Relaxed structures: R-3m NaInSe2(10-14) on F-43m ZnTe(110)

3 cells of NaInSe2(10-14) on 4 of ZnTe(110), with [20-2-1] along [1-10]; the film is strained by +3.8% and +1.9% in the plane and −1.4% along its normal. The learned potential PET-MAD placed the film on the substrate, for up to three pairs of terminations. DFT then relaxed up to 6 Å on each side of the interface, with the rest of the substrate held and the rest of the film rigid, and the same atoms of each slab alone.

The interface (24 In, 24 Na, 48 Se, 36 Te and 36 Zn atoms), relaxed in r2SCAN+rVV10:
168
Lattice="8.606 0 0 0 12.1707 0 0 0 53.76" pbc="T T F"
Te 2.148 4.4 6.859
Te 6.451 4.4 6.859
Te 2.148 10.485 6.859
Te 6.451 10.485 6.859
Zn 4.298 5.62 7.587
Zn 8.601 5.62 7.587
Zn 4.298 11.705 7.587
Zn 8.601 11.705 7.587
Zn 2.15 3.059 9.12
Zn 6.453 3.059 9.12
Zn 2.15 9.144 9.12
Zn 6.453 9.144 9.12
Te 4.3 1.528 9.224
Te 8.603 1.528 9.224
Te 4.3 7.613 9.224
Te 8.603 7.613 9.224
Te 2.152 4.547 11.328
Te 6.455 4.547 11.328
Te 2.152 10.633 11.328
Te 6.455 10.633 11.328
Zn 0.001 6.075 11.371
Zn 4.304 6.075 11.371
Zn 0.001 12.16 11.371
Zn 4.304 12.16 11.371
Te 0 1.521 13.494
Te 4.303 1.521 13.494
Zn 2.151 3.043 13.494
Zn 6.455 3.043 13.494
Te 0 7.607 13.494
Te 4.303 7.607 13.494
Zn 2.151 9.128 13.494
Zn 6.455 9.128 13.494
Zn 0 0 15.646
Zn 4.303 0 15.646
Te 2.151 4.564 15.646
Te 6.455 4.564 15.646
Zn 0 6.085 15.646
Zn 4.303 6.085 15.646
Te 2.151 10.649 15.646
Te 6.455 10.649 15.646
Te 0 1.521 17.797
Te 4.303 1.521 17.797
Zn 2.151 3.043 17.797
Zn 6.455 3.043 17.797
Te 0 7.607 17.797
Te 4.303 7.607 17.797
Zn 2.151 9.128 17.797
Zn 6.455 9.128 17.797
Te 6.452 10.786 19.843
Zn 4.308 6.003 19.908
Zn 8.603 5.994 19.906
Te 2.154 10.758 19.872
Zn 0.004 0.103 20.03
Zn 4.3 0.115 20.046
Te 2.156 4.484 19.986
Te 6.452 4.486 19.959
Zn 2.143 8.986 21.764
Zn 6.458 9.177 21.843
Te 4.348 7.646 21.935
Te 8.555 7.639 21.929
Zn 2.169 3.009 22.217
Zn 6.446 3.094 22.209
Te 4.321 1.496 22.346
Te 8.596 1.52 22.309
Te 2.155 10.381 23.962
Te 2.132 4.899 24.06
Te 6.464 10.355 24.133
Te 6.457 4.756 24.221
Zn 4.351 6.324 24.199
Zn 8.543 6.329 24.204
Zn 8.589 11.783 24.173
Zn 4.325 11.805 24.302
Se 4.102 7.377 26.51
Se 0.268 7.355 26.569
In 2.168 9.406 26.674
Na 6.471 1.474 26.78
Se 4.134 11.689 26.809
In 2.247 5.246 26.949
Na 6.509 9.206 26.889
Se 0.287 11.708 26.885
Se 4.104 3.289 27.01
Se 0.248 3.32 27.14
Na 6.435 5.294 27.09
In 2.275 1.405 27.265
Se 2.058 9.439 29.433
Na 4.441 7.431 29.619
Se 2.111 5.499 29.669
In 0.133 11.525 29.725
Na 4.512 11.519 29.703
Na 4.463 3.344 29.807
In 0.175 3.361 29.783
In 0.195 7.432 29.777
Se 6.87 9.453 29.777
Se 2.119 1.267 29.884
Se 6.815 1.343 29.87
Se 6.851 5.467 29.86
Se 0.168 3.376 32.5
Se 0.168 7.433 32.5
Se 0.168 11.49 32.5
Na 2.523 1.366 32.59
In 6.827 1.37 32.588
Na 2.523 5.423 32.59
In 6.827 5.427 32.588
Na 2.523 9.48 32.59
In 6.827 9.484 32.588
Se 4.878 3.416 32.678
Se 4.878 7.473 32.678
Se 4.878 11.53 32.678
Se 6.79 1.348 35.328
Se 6.79 5.404 35.328
Se 6.79 9.461 35.328
Na 0.539 3.395 35.418
In 4.843 3.399 35.416
Na 0.539 7.452 35.418
In 4.843 7.455 35.416
Na 0.539 11.509 35.418
In 4.843 11.512 35.416
Se 2.894 1.388 35.506
Se 2.894 5.444 35.506
Se 2.894 9.501 35.506
In 2.859 1.37 38.244
Na 7.161 1.366 38.245
Se 4.806 3.376 38.156
In 2.859 5.427 38.244
Na 7.161 5.423 38.245
Se 4.806 7.433 38.156
In 2.859 9.484 38.244
Na 7.161 9.48 38.245
Se 4.806 11.49 38.156
Se 0.91 3.416 38.334
Se 0.91 7.473 38.334
Se 0.91 11.53 38.334
Se 2.822 1.348 40.984
Se 2.822 5.404 40.984
Se 2.822 9.461 40.984
In 0.875 3.399 41.072
Na 5.177 3.395 41.074
In 0.875 7.455 41.072
Na 5.177 7.452 41.074
In 0.875 11.512 41.072
Na 5.177 11.509 41.074
Se 7.532 1.388 41.162
Se 7.532 5.444 41.162
Se 7.532 9.501 41.162
Se 0.833 3.404 43.827
Se 5.549 3.41 43.847
Se 0.833 7.461 43.827
Se 5.549 7.467 43.847
Se 0.833 11.518 43.827
Se 5.549 11.524 43.847
In 7.511 1.379 43.917
In 7.511 5.436 43.917
In 7.511 9.493 43.917
Na 3.192 1.381 43.966
Na 3.192 5.438 43.966
Na 3.192 9.495 43.966
In 5.353 3.413 46.476
In 5.353 7.47 46.476
In 5.353 11.527 46.476
Se 7.335 1.379 46.654
Se 7.335 5.436 46.654
Se 7.335 9.492 46.654
Na 1.193 3.414 46.754
Na 1.193 7.471 46.754
Na 1.193 11.528 46.754
Se 3.602 1.385 46.939
Se 3.602 5.442 46.939
Se 3.602 9.499 46.939

The strained slab of R-3m NaInSe2(10-14) alone (24 In, 24 Na and 48 Se atoms), relaxed in r2SCAN+rVV10:
96
Lattice="8.606 0 0 0 12.1707 0 0 0 33.6" pbc="T T F"
Se 4.038 3.364 6.689
Se 4.038 7.421 6.689
Se 4.038 11.478 6.689
Na 6.465 1.344 6.852
Na 6.465 5.401 6.852
Na 6.465 9.457 6.852
Se 0.32 3.387 6.965
Se 0.32 7.444 6.965
Se 0.32 11.501 6.965
In 2.293 1.341 7.153
In 2.293 5.398 7.153
In 2.293 9.455 7.153
In 0.149 3.382 9.712
Na 4.469 3.378 9.662
In 0.149 7.439 9.712
Na 4.469 7.435 9.662
In 0.149 11.495 9.712
Na 4.469 11.492 9.662
Se 2.116 1.35 9.778
Se 6.827 1.356 9.787
Se 2.116 5.407 9.778
Se 6.827 5.413 9.787
Se 2.116 9.464 9.778
Se 6.827 9.47 9.787
Se 0.133 3.373 12.471
Se 0.133 7.43 12.471
Se 0.133 11.487 12.471
Na 2.487 1.363 12.56
In 6.792 1.367 12.559
Se 4.842 3.413 12.649
Na 2.487 5.42 12.56
In 6.792 5.424 12.559
Se 4.842 7.47 12.649
Na 2.487 9.477 12.56
In 6.792 9.481 12.559
Se 4.842 11.527 12.649
Se 6.755 1.344 15.299
Se 6.755 5.401 15.299
Se 6.755 9.458 15.299
Na 0.503 3.392 15.388
In 4.808 3.395 15.387
Na 0.503 7.449 15.388
In 4.808 7.452 15.387
Na 0.503 11.506 15.388
In 4.808 11.509 15.387
Se 2.858 1.384 15.477
Se 2.858 5.441 15.477
Se 2.858 9.498 15.477
Se 4.77 3.373 18.127
Se 4.77 7.43 18.127
Se 4.77 11.487 18.127
In 2.823 1.367 18.215
Na 7.125 1.363 18.216
In 2.823 5.424 18.215
Na 7.125 5.42 18.216
In 2.823 9.481 18.215
Na 7.125 9.477 18.216
Se 0.874 3.413 18.305
Se 0.874 7.47 18.305
Se 0.874 11.527 18.305
Se 2.786 1.344 20.954
In 0.839 3.395 21.043
Na 5.141 3.392 21.044
Se 2.786 5.401 20.954
Na 5.141 7.449 21.044
In 0.839 7.452 21.043
Se 2.786 9.458 20.954
In 0.839 11.509 21.043
Na 5.141 11.506 21.044
Se 7.496 1.384 21.133
Se 7.496 5.441 21.133
Se 7.496 9.498 21.133
Se 0.797 3.401 23.798
Se 5.513 3.407 23.818
Se 0.797 7.458 23.798
Se 5.513 7.464 23.818
Se 0.797 11.515 23.798
Se 5.513 11.521 23.818
Na 3.156 1.378 23.937
In 7.475 1.376 23.888
Na 3.156 5.434 23.937
In 7.475 5.433 23.888
Na 3.156 9.491 23.937
In 7.475 9.49 23.888
In 5.318 3.41 26.446
In 5.318 7.467 26.446
In 5.318 11.524 26.446
Se 7.3 1.375 26.625
Se 7.3 5.432 26.625
Se 7.3 9.489 26.625
Na 1.157 3.411 26.724
Na 1.157 7.467 26.724
Na 1.157 11.524 26.724
Se 3.567 1.382 26.91
Se 3.567 5.439 26.91
Se 3.567 9.496 26.91
